Relaxed point defects in Sr8Bi5I (I-4)

Each is one defect in a periodic cell, named by the atoms that it adds and removes. Nearby atoms may have rearranged, and its site needn't be the most stable one. Unless it was free, the lattice is the bulk crystal's, which may come from another functional.

One Sr vacancy (Bi25I5Sr39, net moment 0.6 μB), relaxed in r2SCAN:
69
Lattice="0 0 -10.2016 15.3008 5.1003 15.3023 5.1003 -15.3008 -15.3023" pbc="T T T"
Bi 6.322 -12.793 -19.104
Sr 9.447 -11.998 -17.453
Sr 4.34 -8.366 -15.977
Sr 5.86 -12.196 -15.688
Bi 9.005 -12.751 -14.267
Sr 11.901 -10.977 -13.325
Sr 8.459 -9.505 -13.305
I 5.109 -10.183 -12.711
I 15.244 -10.176 -12.727
Sr 4.372 -6.857 -12.215
Bi 7.656 -6.457 -11.385
Bi 2.555 -3.773 -11.373
Sr 9.053 -13.455 -11.065
Sr 10.943 -7.026 -10.9
Bi 10.144 -10.263 -10.258
Sr 13.388 -10.961 -9.554
Sr 6.938 -9.483 -9.52
Sr 17.176 -9.415 -9.463
Bi 3.758 -7.668 -8.991
Bi 13.911 -7.64 -9.007
Bi 6.481 -2.576 -8.999
Sr 6.83 -5.871 -8.174
Sr 3.396 -4.374 -8.163
I 10.204 -5.11 -7.638
Sr 10.908 -8.528 -7.126
Bi 12.776 -11.545 -6.338
Bi 7.636 -8.888 -6.312
Bi 17.715 -8.752 -6.227
Bi 2.728 -1.469 -6.208
Sr 14.456 -8.287 -5.78
Sr 5.958 -1.887 -5.769
Bi 5.133 -5.143 -5.087
Bi 15.282 -5.064 -5.075
Sr 8.333 -5.877 -4.391
Sr 18.512 -5.9 -4.383
Sr 1.907 -4.34 -4.398
Sr 12.081 -4.317 -4.39
Bi 11.517 -7.648 -3.912
Bi 8.894 -2.552 -3.908
Sr 11.948 -0.691 -3.088
Sr 8.481 0.761 -3.111
Sr 18.653 -9.464 -3.028
Sr 1.73 -0.761 -3.028
I 5.144 -0.06 -2.521
Sr 14.56 -6.798 -2.004
Sr 5.836 -3.4 -1.999
Sr 16.039 -3.347 -2.01
Bi 12.752 -3.741 -1.183
Bi 17.845 -6.44 -1.147
Sr 9.451 -3.199 -0.697
Bi 10.217 0.03 -0.022
Sr 13.431 -0.729 0.681
Sr 6.985 0.747 0.664
Sr 3.168 -0.733 0.755
Bi 16.64 -2.545 1.211
Sr 13.58 -4.341 2.024
Sr 17.032 -5.823 2.069
Sr 10.902 1.766 3.035
Sr 9.479 -1.706 3.067
Bi 12.752 -1.328 3.893
Bi 7.566 1.356 3.898
Sr 16.07 -1.864 4.43
Sr 14.514 1.881 4.46
Bi 15.264 5.027 5.034
Bi 11.515 2.583 6.233
I 15.31 0.008 7.65
Sr 14.843 4.122 8.346
Sr 11.06 3.25 9.434
Bi 13.995 2.584 11.352
